Crystal record: Mg4N2ClI (R-3m)

Mg4N2ClI was modelled from Ca4N2ClI (R-3m; itself a constructed crystal) by replacing Ca by Mg.

Method
We optimised the atoms and lattice with plane-wave r2SCAN in VASP, keeping the symmetry. We then ran the hybrid HSE06 (VASP) on the result. For comparison we relaxed it with PBEsol (VASP) and the machine-learned potential PET-OMat-S.

Computing times, on virtual CPUs of a shared Intel Xeon server
Method | k-points | One run
r2SCAN (VASP) | 8×8×8 | 3.2 min on 1 CPU
PBEsol (VASP) | 8×8×8 | 94 s on 1 CPU
r2SCAN+D4 (VASP) | 8×8×8 | 4.1 min on 1 CPU
HSE06 (VASP) | 5×5×5 | 3.2 min on 12 CPUs
PET-OMat-S | n/a | under 1 s on 1 CPU
One run is the wall time to compute the 8-atom cell from scratch, at fixed geometry with those k-points, plus any analysis of its bands, orbitals and charges, which differs between methods.

A machine-learned potential finds that this structure, once disturbed, distorts and gains at least 87 meV per atom. Spin-orbit coupling is left out of the properties listed below, though the crystal holds I. The formation energy's elemental references include the I2 molecule.

Properties
Property | r2SCAN | HSE06 | PBEsol | PET-OMat-S
Band gap (eV) | 1.10 | 1.36 | 0.43 | n/a
Formation energy (eV/atom) | −1.109 | n/a | −1.017 | −0.958
Volume per atom (Å³) | 15.66 | n/a | 15.55 | 16.08
Bulk modulus (GPa) | n/a | n/a | 79 | 75
Harmonic-mean electron mass (m_e) | 0.229 | n/a | 0.189 | n/a
Harmonic-mean hole mass (m_e) | 0.37 | n/a | 0.33 | n/a
Shear modulus (GPa) | n/a | n/a | 49 | 43
Debye temperature from elasticity (K) | n/a | n/a | 473 | 447

In r2SCAN the gap is direct; the valence edge is mainly I p; the conduction edge is mainly Mg s and N s.

Stability
At 0 K, PBEsol finds no imaginary vibration at the zone centre, though PET-OMat-S finds it unstable, with imaginary vibration in a supercell of 32 atoms (down to 42i cm⁻¹).

Structure
Trigonal, R-3m (No. 166, hexagonal axes), with a = 3.405 Å, c = 37.433 Å
N 6c (0, 0, 0.2448)
Cl 3b (0, 0, 1/2)
Mg 6c (0, 0, 0.1146), 6c (0, 0, 0.3954)
I 3a (0, 0, 0)